Relaxed point defects in HfTa2N (P4/nmm)

Each is one defect in a periodic cell, named by the atoms that it adds and removes. Nearby atoms may have rearranged, and its site needn't be the most stable one. Unless it was free, the lattice is the bulk crystal's, which may come from another functional.

One interstitial He atom (HeHf4N4Ta8), relaxed in r2SCAN with the lattice free:
17
Lattice="-3.2607 -3.2536 -0.0001 -3.2608 3.2536 0 0 9.7609 -11.5597" pbc="T T T"
Hf -2.421 7.267 -10.57
N -4.034 8.942 -10.615
N -0.808 8.942 -10.615
Hf -2.421 10.617 -10.57
He -2.421 8.942 -9.047
Ta -3.83 5.688 -8.284
Ta -4.273 8.942 -8.284
Ta -2.421 4.036 -6.575
Ta -2.421 7.34 -6.575
Ta -4.052 2.434 -4.937
Ta -4.051 5.688 -4.937
Ta -2.421 0.797 -3.353
Ta -2.421 4.072 -3.353
Hf -4.052 -0.819 -1.349
Hf -4.051 2.434 -1.349
N -5.682 0.798 -1.137
N -2.421 0.817 -1.137

One interstitial B atom (BHf16N16Ta32), relaxed in r2SCAN with the lattice free:
65
Lattice="-6.5483 -6.5483 0 -6.5483 6.5483 0 6.5483 0 -11.3331" pbc="T T T"
N -0.838 -4.078 -10.299
N -4.085 -0.831 -10.299
N -0.825 -0.818 -10.267
N 2.451 -0.818 -10.267
Hf -5.735 0.82 -10.339
N -4.085 2.47 -10.299
N -0.825 2.458 -10.267
N 2.451 2.458 -10.267
N -0.838 5.718 -10.299
Hf -2.461 -2.454 -10.228
Hf 0.813 -2.447 -10.224
Hf -2.454 0.82 -10.224
Hf 0.813 0.82 -10.184
Hf 4.08 0.82 -10.224
Hf -2.461 4.094 -10.228
Hf 0.813 4.087 -10.224
B -5.735 0.82 -8.194
Ta -0.743 -4.172 -8.146
Ta -4.099 -4.092 -8.101
Ta -0.823 -0.817 -8.101
Ta 2.449 -0.817 -8.101
Ta -7.292 -0.736 -8.146
Ta -4.179 -0.736 -8.146
Ta -4.179 2.376 -8.146
Ta -0.823 2.456 -8.101
Ta -2.441 -5.729 -6.485
Ta -2.461 -2.454 -6.536
Ta 0.813 -2.474 -6.485
Ta -5.735 -2.434 -6.485
Ta -2.481 0.82 -6.485
Ta 0.813 0.82 -6.549
Ta -2.461 4.094 -6.536
Ta -5.735 0.82 -6.058
Ta -4.099 -4.092 -4.889
Ta -0.823 -0.817 -4.889
Ta -0.823 2.456 -4.889
Ta -4.099 5.732 -4.889
Ta -7.414 -0.859 -4.741
Ta -4.057 -0.859 -4.741
Ta -7.414 2.498 -4.741
Ta -4.057 2.498 -4.741
Ta 0.813 0.82 -3.286
Ta -5.735 -2.491 -3.221
Ta -2.461 -2.454 -3.229
Ta -9.047 0.82 -3.221
Ta -5.735 0.82 -3.192
Ta -2.424 0.82 -3.221
Ta -5.735 4.131 -3.221
Ta -2.461 4.094 -3.229
N -5.735 -5.729 -1.164
Hf -7.373 -4.091 -1.184
Hf -4.098 -4.091 -1.184
Hf -10.646 -0.818 -1.184
Hf -0.825 -0.818 -1.184
N -9.009 -2.454 -1.065
N -2.461 -2.454 -1.065
N -5.735 -2.442 -1.076
Hf -7.378 -0.823 -1.133
Hf -4.092 -0.823 -1.133
N -8.997 0.82 -1.076
N -2.473 0.82 -1.076
Hf -7.378 2.463 -1.133
Hf -4.092 2.463 -1.133
N -5.735 4.082 -1.076
N -5.735 0.82 -1.046

One interstitial C atom (CHf16N16Ta32), relaxed in r2SCAN with the lattice free:
65
Lattice="-6.5496 -6.5496 0 -6.5496 6.5496 0 6.5496 0 -11.3031" pbc="T T T"
N -0.831 -4.086 -10.267
N -4.093 -0.824 -10.267
Hf -5.737 0.82 -10.312
N -4.093 2.464 -10.267
N -0.831 5.726 -10.267
Hf -2.462 -2.455 -10.189
Hf 0.813 -2.448 -10.19
N -0.826 -0.819 -10.238
N 2.452 -0.819 -10.238
Hf -2.455 0.82 -10.19
Hf 4.081 0.82 -10.19
N -0.826 2.459 -10.238
N 2.452 2.459 -10.238
Hf -2.462 4.095 -10.189
Hf 0.813 4.088 -10.19
Hf 0.813 0.82 -10.143
C -5.737 0.82 -8.192
Ta -0.721 -4.196 -8.118
Ta -4.096 -4.089 -8.077
Ta -0.827 -0.821 -8.077
Ta 2.454 -0.821 -8.077
Ta -7.27 -0.714 -8.118
Ta -4.203 -0.714 -8.118
Ta -4.203 2.354 -8.118
Ta -0.827 2.46 -8.077
Ta -2.441 -5.73 -6.471
Ta -2.462 -2.455 -6.518
Ta 0.813 -2.475 -6.471
Ta -5.737 -2.435 -6.471
Ta -2.482 0.82 -6.471
Ta 0.813 0.82 -6.54
Ta -2.462 4.095 -6.518
Ta -5.737 0.82 -6.082
Ta -4.098 -4.091 -4.871
Ta -0.826 -0.819 -4.871
Ta -0.826 2.459 -4.871
Ta -4.098 5.731 -4.871
Ta -7.411 -0.855 -4.735
Ta -4.062 -0.855 -4.735
Ta -7.411 2.495 -4.735
Ta -4.062 2.495 -4.735
Ta 0.813 0.82 -3.281
Ta -5.737 -2.487 -3.22
Ta -2.462 -2.455 -3.222
Ta -9.043 0.82 -3.22
Ta -5.737 0.82 -3.189
Ta -2.43 0.82 -3.22
Ta -5.737 4.127 -3.22
Ta -2.462 4.095 -3.222
N -5.737 -5.73 -1.16
Hf -7.374 -4.092 -1.186
Hf -4.099 -4.092 -1.186
Hf -10.648 -0.818 -1.186
Hf -0.825 -0.818 -1.186
N -9.011 -2.455 -1.06
N -2.462 -2.455 -1.06
N -5.737 -2.441 -1.073
Hf -7.38 -0.824 -1.128
Hf -4.093 -0.824 -1.128
N -8.998 0.82 -1.073
N -2.475 0.82 -1.073
Hf -7.38 2.464 -1.128
Hf -4.093 2.464 -1.128
N -5.737 4.081 -1.073
N -5.737 0.82 -1.043

One interstitial F atom (FHf16N16Ta32), relaxed in r2SCAN with the lattice free:
65
Lattice="-6.5893 -6.5442 -0.0006 -6.5893 6.5442 -0.0006 -0.0011 6.5442 -11.2645" pbc="T T T"
F -3.982 8.997 -10.542
N -7.387 2.453 -10.356
Hf -5.765 0.825 -10.253
N -4.111 2.453 -10.317
Hf -5.765 4.08 -10.253
N -10.731 5.703 -10.285
N -7.452 5.699 -10.306
N -4.142 5.747 -10.285
N -0.863 5.75 -10.305
N -7.526 8.997 -10.324
Hf -2.516 4.093 -10.249
Hf -5.917 7.246 -10.17
Hf -9.106 7.357 -10.249
Hf -5.917 10.748 -10.17
Hf -8.973 4.104 -10.03
Hf -2.383 7.346 -10.029
N -9.144 2.453 -8.247
Ta -7.127 2.453 -8.178
Ta -4.161 2.453 -8.153
Ta -7.407 8.997 -8.185
Ta -7.448 -0.82 -8.084
Ta -10.733 5.73 -8.141
Ta -7.448 5.726 -8.084
Ta -4.144 5.72 -8.14
Ta -4.543 8.997 -8.127
Ta -9.081 0.883 -6.63
Ta -9.081 4.022 -6.63
Ta -5.748 0.793 -6.468
Ta -5.748 4.112 -6.468
Ta -2.492 4.083 -6.535
Ta -9.082 7.366 -6.536
Ta -12.41 4.126 -6.438
Ta -5.821 7.324 -6.438
Ta -7.447 -0.814 -4.871
Ta -4.128 -0.82 -4.878
Ta -10.734 2.453 -4.866
Ta -7.432 2.453 -4.892
Ta -4.125 2.453 -4.889
Ta -7.447 5.719 -4.87
Ta -4.128 5.726 -4.878
Ta -0.854 2.453 -4.848
Ta -5.773 -2.449 -3.282
Ta -9.09 0.826 -3.299
Ta -5.791 0.817 -3.303
Ta -2.496 0.825 -3.311
Ta -9.09 4.079 -3.299
Ta -5.791 4.089 -3.303
Ta -2.496 4.08 -3.311
Ta -5.773 7.354 -3.282
Hf -4.122 2.453 -1.508
Hf -7.498 -4.092 -1.253
Hf -7.46 -0.842 -1.262
Hf -7.46 5.748 -1.262
N -5.774 -2.453 -1.156
Hf -10.714 -0.896 -1.2
Hf -4.124 -0.743 -1.199
N -12.363 0.814 -1.157
Hf -10.719 2.453 -1.243
Hf -7.394 2.453 -1.227
N -9.088 0.799 -1.15
N -5.785 0.833 -1.1
N -9.088 4.107 -1.15
N -5.785 4.073 -1.1
N -9.096 -2.475 -1.041
N -2.506 0.836 -1.04

One interstitial Cl atom (ClHf16N16Ta32), relaxed in r2SCAN with the lattice free:
65
Lattice="-6.5645 -6.5645 -0.0038 -6.5543 6.5543 0 6.5562 0.0019 -11.365" pbc="T T T"
Cl -4.062 2.472 -10.454
N -0.779 -4.091 -10.374
N -4.071 -0.8 -10.374
N -0.794 -0.814 -10.389
Hf -5.881 0.653 -10.413
N 2.501 2.48 -10.37
N -0.791 5.742 -10.41
Hf -2.446 -2.467 -10.27
N 2.493 -0.808 -10.342
Hf 4.092 0.85 -10.277
N -0.787 2.472 -10.342
Hf 0.871 4.072 -10.277
Hf 0.732 -2.292 -10.182
Hf -2.271 0.711 -10.182
Hf 0.875 0.855 -10.249
Hf -2.28 4.253 -10.154
N -5.679 0.855 -8.317
Ta -0.684 -4.183 -8.216
Ta -4.072 -4.093 -8.166
Ta 2.504 -0.79 -8.152
Ta -4.162 -0.704 -8.216
Ta -0.769 2.483 -8.152
Ta -0.789 -0.81 -8.122
Ta -7.235 -0.701 -8.148
Ta -4.156 2.378 -7.992
Ta -2.413 -5.716 -6.555
Ta -2.44 -2.461 -6.607
Ta -5.696 -2.434 -6.555
Ta 0.861 0.84 -6.602
Ta -2.41 4.124 -6.559
Ta 0.842 -2.451 -6.533
Ta -2.43 0.822 -6.533
Ta -5.714 0.819 -6.202
Ta -0.791 -0.812 -4.953
Ta -4.074 -4.095 -4.943
Ta -0.784 2.474 -4.938
Ta -4.06 5.749 -4.938
Ta -7.375 -0.842 -4.806
Ta -4.03 -0.835 -4.821
Ta -7.369 2.504 -4.821
Ta -4.029 2.504 -4.808
Ta -5.715 -2.454 -3.319
Ta -2.419 -2.439 -3.315
Ta -8.988 0.818 -3.319
Ta -2.398 0.835 -3.262
Ta 0.819 0.798 -3.338
Ta -5.698 4.136 -3.262
Ta -2.425 4.109 -3.273
Ta -5.698 0.835 -3.249
Hf -4.078 -4.098 -1.585
Hf -7.348 -0.814 -1.268
Hf -0.802 -0.823 -1.326
N -5.706 -5.726 -1.177
Hf -7.314 -4.081 -1.239
Hf -4.064 -0.868 -1.175
Hf -10.614 -0.781 -1.239
Hf -7.401 2.47 -1.175
Hf -4.058 2.475 -1.195
N -8.986 -2.452 -1.097
N -2.444 -2.464 -1.07
N -5.704 -2.446 -1.086
N -8.98 0.83 -1.086
N -5.704 0.83 -1.088
N -2.446 0.832 -1.103
N -5.701 4.088 -1.103
